Relaxed point defects in Pd2Pt8Zn (C2/m)

Each is one defect in a periodic cell, named by the atoms that it adds and removes. Nearby atoms may have rearranged, and its site needn't be the most stable one. Unless it was free, the lattice is the bulk crystal's, which may come from another functional.

One interstitial Be atom (BePd12Pt48Zn6), relaxed in r2SCAN with the lattice free:
67
Lattice="-5.4465 -5.8753 -5.9932 5.4465 -5.8753 5.9932 -14.1843 0 0.0496" pbc="T T T"
Pt -8.126 -5.877 -5.454
Pt -10.925 -5.877 -4.908
Pt -13.608 -5.877 -4.344
Pd -9.213 -7.835 -3.774
Pd -16.267 -5.877 -3.846
Pd -9.213 -3.919 -3.774
Pt -4.982 -5.877 -3.445
Pt -11.984 -7.823 -3.318
Pt -11.984 -3.931 -3.318
Pt -14.729 -7.84 -2.608
Pt -7.637 -5.877 -2.626
Pt -14.729 -3.915 -2.608
Pd -3.302 -7.991 -2.211
Pd -10.376 -5.877 -2.178
Pd -3.302 -3.764 -2.211
Be -3.284 -5.877 -2.11
Pt -13.086 -9.793 -1.619
Pt -5.993 -7.849 -1.624
Pt -13.046 -5.877 -1.639
Pt -5.993 -3.905 -1.624
Pt -13.086 -1.961 -1.619
Pt -1.586 -9.813 -1.045
Pt -8.683 -7.837 -1.032
Pt -1.463 -5.877 -0.964
Pt -8.683 -3.917 -1.032
Pt -1.586 -1.941 -1.045
Pt -4.397 -9.817 -0.492
Pt -11.475 -7.828 -0.497
Pt -11.475 -3.926 -0.497
Pt -4.397 -1.937 -0.492
Pt -4.521 -5.877 -0.361
Zn -7.094 -9.801 0.019
Zn -14.162 -7.869 0.039
Zn -7.14 -5.877 0.024
Zn -14.162 -3.885 0.039
Zn -7.094 -1.954 0.019
Pt -9.782 -9.778 0.54
Pt -2.713 -7.828 0.526
Pt -9.782 -5.877 0.537
Pt -2.713 -3.926 0.526
Pt -9.782 -1.977 0.54
Pt -12.575 -9.779 1.076
Pt -5.505 -7.891 1.091
Pt -12.597 -5.877 1.066
Pt -5.505 -3.863 1.091
Pt -12.575 -1.975 1.076
Pt -1.1 -9.753 1.64
Pt -1.1 -2.001 1.64
Pt -8.18 -7.84 1.665
Pt -1.126 -5.877 1.695
Pt -8.18 -3.914 1.665
Pd -10.855 -7.801 2.212
Pd -10.855 -3.953 2.212
Pd -3.789 -5.877 2.251
Pt 0.535 -7.805 2.62
Pt -6.534 -5.877 2.648
Pt 0.535 -3.949 2.62
Pt -2.203 -7.836 3.379
Pt -9.28 -5.877 3.381
Pt -2.203 -3.918 3.379
Pd -4.962 -7.843 3.821
Pd 2.125 -5.877 3.795
Pd -4.962 -3.911 3.821
Pt -0.56 -5.877 4.39
Pt -3.253 -5.877 4.972
Pt -6.042 -5.877 5.473
Zn -8.72 -5.877 5.995
